Relaxed point defects in Ca3S2As2GaLi (P2/m)

Each is one defect in a periodic cell, named by the atoms that it adds and removes. Nearby atoms may have rearranged, and its site needn't be the most stable one. Unless it was free, the lattice is the bulk crystal's, which may come from another functional.

One S vacancy (As16Ca24Ga8Li8S15), relaxed in r2SCAN:
71
Lattice="7.1571 -8.1895 0.0172 14.3141 0 0.0344 11.9708 -16.3791 13.5263" pbc="T T T"
Ca 17.897 -6.141 0.043
Ca 7.156 -4.093 0.018
Ca 14.313 -4.096 0.036
Ca 10.74 -2.048 0.026
Ca 0.002 0 0
S 8.337 -6.141 1.643
S 4.778 -4.089 1.631
S 11.935 -4.101 1.648
S 8.345 -2.053 1.638
S 19.091 -8.19 1.666
S 15.502 -6.137 1.655
S 15.494 -2.048 1.66
Ca 9.489 -8.19 3.244
Ca 16.669 -8.19 3.243
Ca 9.523 -4.096 3.226
Ca 16.68 -4.093 3.243
Ca 13.139 -10.249 3.308
Ca 20.277 -10.237 3.317
Ca 5.963 -6.142 3.282
Ca 13.139 -6.13 3.308
As 10.72 -10.235 5.019
As 10.72 -6.144 5.019
As 17.869 -10.237 5.053
As 7.101 -8.19 5.144
As 17.869 -6.142 5.053
As 14.262 -12.285 5.164
As 21.419 -12.284 5.181
As 14.262 -8.19 5.152
Li 15.501 -14.333 5.94
Ga 11.894 -12.285 5.883
Ga 19.051 -12.283 5.9
Li 8.344 -10.236 5.923
Li 15.496 -10.234 5.945
Ga 11.901 -8.19 5.87
Ga 19.05 -8.19 5.901
Li 22.653 -14.334 5.962
Li 17.95 -14.333 7.631
Li 10.793 -10.235 7.614
Li 17.947 -10.239 7.638
Ga 14.392 -16.379 7.681
Ga 21.551 -16.379 7.691
Li 25.104 -14.33 7.656
Ga 14.392 -12.284 7.681
Ga 21.549 -12.285 7.698
As 19.184 -16.379 8.411
As 26.341 -16.379 8.434
As 12.027 -12.283 8.4
As 19.184 -12.286 8.417
As 15.576 -18.425 8.525
As 22.731 -18.43 8.548
As 15.576 -14.333 8.525
As 22.731 -14.329 8.548
Ca 16.769 -20.471 10.334
Ca 20.319 -18.425 10.277
Ca 27.477 -18.426 10.294
Ca 16.768 -16.379 10.339
Ca 23.926 -16.379 10.349
Ca 13.163 -14.332 10.259
Ca 20.319 -14.333 10.277
Ca 23.926 -20.477 10.351
S 17.948 -22.52 11.92
S 25.102 -22.527 11.95
S 21.51 -20.477 11.931
S 28.667 -20.47 11.948
S 17.945 -18.421 11.932
S 25.105 -18.427 11.937
S 14.355 -16.379 11.918
S 21.509 -16.379 11.932
Ca 22.695 -22.511 13.548
Ca 15.538 -18.437 13.531
Ca 19.15 -16.379 13.542
